Relaxed crystal structures

NaPdH (P4/mmm), relaxed in r2SCAN:
{"group": "P4/mmm", "cell": {"a": 3.478, "c": 3.413}, "sites": [["Na", "1a", 0, 0, 0], ["Pd", "1d", 0.5, 0.5, 0.5], ["H", "1c", 0.5, 0.5, 0]]}

YPdH (Cmcm), no spin, relaxed in r2SCAN:
{"group": "Cmcm", "cell": {"a": 3.703, "b": 11.908, "c": 4.16}, "sites": [["Y", "4c", 0, 0.1491, 0.25], ["Pd", "4c", 0, 0.4317, 0.25], ["H", "4c", 0, 0.7594, 0.25]]}

NaPdH (P4/mmm), relaxed in r2SCAN:
{"group": "P4/mmm", "cell": {"a": 2.829, "c": 4.663}, "sites": [["Na", "1a", 0, 0, 0], ["Pd", "1d", 0.5, 0.5, 0.5], ["H", "1b", 0, 0, 0.5]]}

NaPdH (I4/mmm), relaxed in r2SCAN:
{"group": "I4/mmm", "cell": {"a": 8.476, "c": 4.868}, "sites": [["Na", "8j", 0.2209, 0.5, 0], ["Pd", "8h", 0.1608, 0.1608, 0], ["H", "8i", 0.2952, 0, 0]]}

LiMgPd (P4/nmm), relaxed in r2SCAN:
{"group": "P4/nmm", "origin": 1, "cell": {"a": 3.119, "c": 9.931}, "sites": [["Li", "2c", 0, 0.5, 0.0844], ["Pd", "2c", 0, 0.5, 0.7735], ["Mg", "2c", 0, 0.5, 0.381]]}

LiMgPd (P4mm), relaxed in r2SCAN:
{"group": "P4mm", "cell": {"a": 3.117, "c": 10.129}, "sites": [["Mg", "1b", 0.5, 0.5, 0], ["Pd", "1a", 0, 0, 0.1567], ["Mg", "1b", 0.5, 0.5, 0.3193], ["Pd", "1a", 0, 0, 0.4763], ["Li", "1b", 0.5, 0.5, 0.611], ["Li", "1a", 0, 0, 0.7899]]}

LiMgPd (Cmmm), no spin, relaxed in r2SCAN:
{"group": "Cmmm", "cell": {"a": 4.506, "b": 13.971, "c": 3.021}, "sites": [["Li", "2a", 0, 0, 0], ["Li", "2c", 0.5, 0, 0.5], ["Pd", "4i", 0, 0.3469, 0], ["Mg", "4j", 0, 0.1804, 0.5]]}

LiMgPd (Cmmm), relaxed in r2SCAN:
{"group": "Cmmm", "cell": {"a": 4.505, "b": 13.968, "c": 3.021}, "sites": [["Li", "2a", 0, 0, 0], ["Li", "2c", 0.5, 0, 0.5], ["Pd", "4i", 0, 0.3469, 0], ["Mg", "4j", 0, 0.1804, 0.5]]}

LiMgPd (Pbam), no spin, relaxed in r2SCAN:
{"group": "Pbam", "cell": {"a": 4.548, "b": 14.016, "c": 2.989}, "sites": [["Li", "2a", 0, 0, 0], ["Li", "2d", 0, 0.5, 0.5], ["Mg", "4g", 0.1181, 0.3192, 0], ["Pd", "4h", 0.1192, 0.1526, 0.5]]}

LiMgPd (Amm2), no spin, relaxed in r2SCAN:
{"group": "Amm2", "cell": {"a": 2.993, "b": 13.972, "c": 4.56}, "sites": [["Li", "2a", 0, 0, 0.135], ["Li", "2b", 0.5, 0, 0.6135], ["Pd", "4d", 0, 0.3466, 0.0199], ["Mg", "4e", 0.5, 0.1802, 0.0198]]}

LiMgPd (Pbam), relaxed in r2SCAN:
{"group": "Pbam", "cell": {"a": 4.548, "b": 14.012, "c": 2.989}, "sites": [["Li", "2a", 0, 0, 0], ["Li", "2d", 0, 0.5, 0.5], ["Mg", "4g", 0.1171, 0.3192, 0], ["Pd", "4h", 0.1183, 0.1526, 0.5]]}

LiPdZn (Cmmm), relaxed in r2SCAN:
{"group": "Cmmm", "cell": {"a": 4.295, "b": 13.246, "c": 2.923}, "sites": [["Li", "2a", 0, 0, 0], ["Li", "2c", 0.5, 0, 0.5], ["Pd", "4i", 0, 0.3406, 0], ["Zn", "4j", 0, 0.1722, 0.5]]}
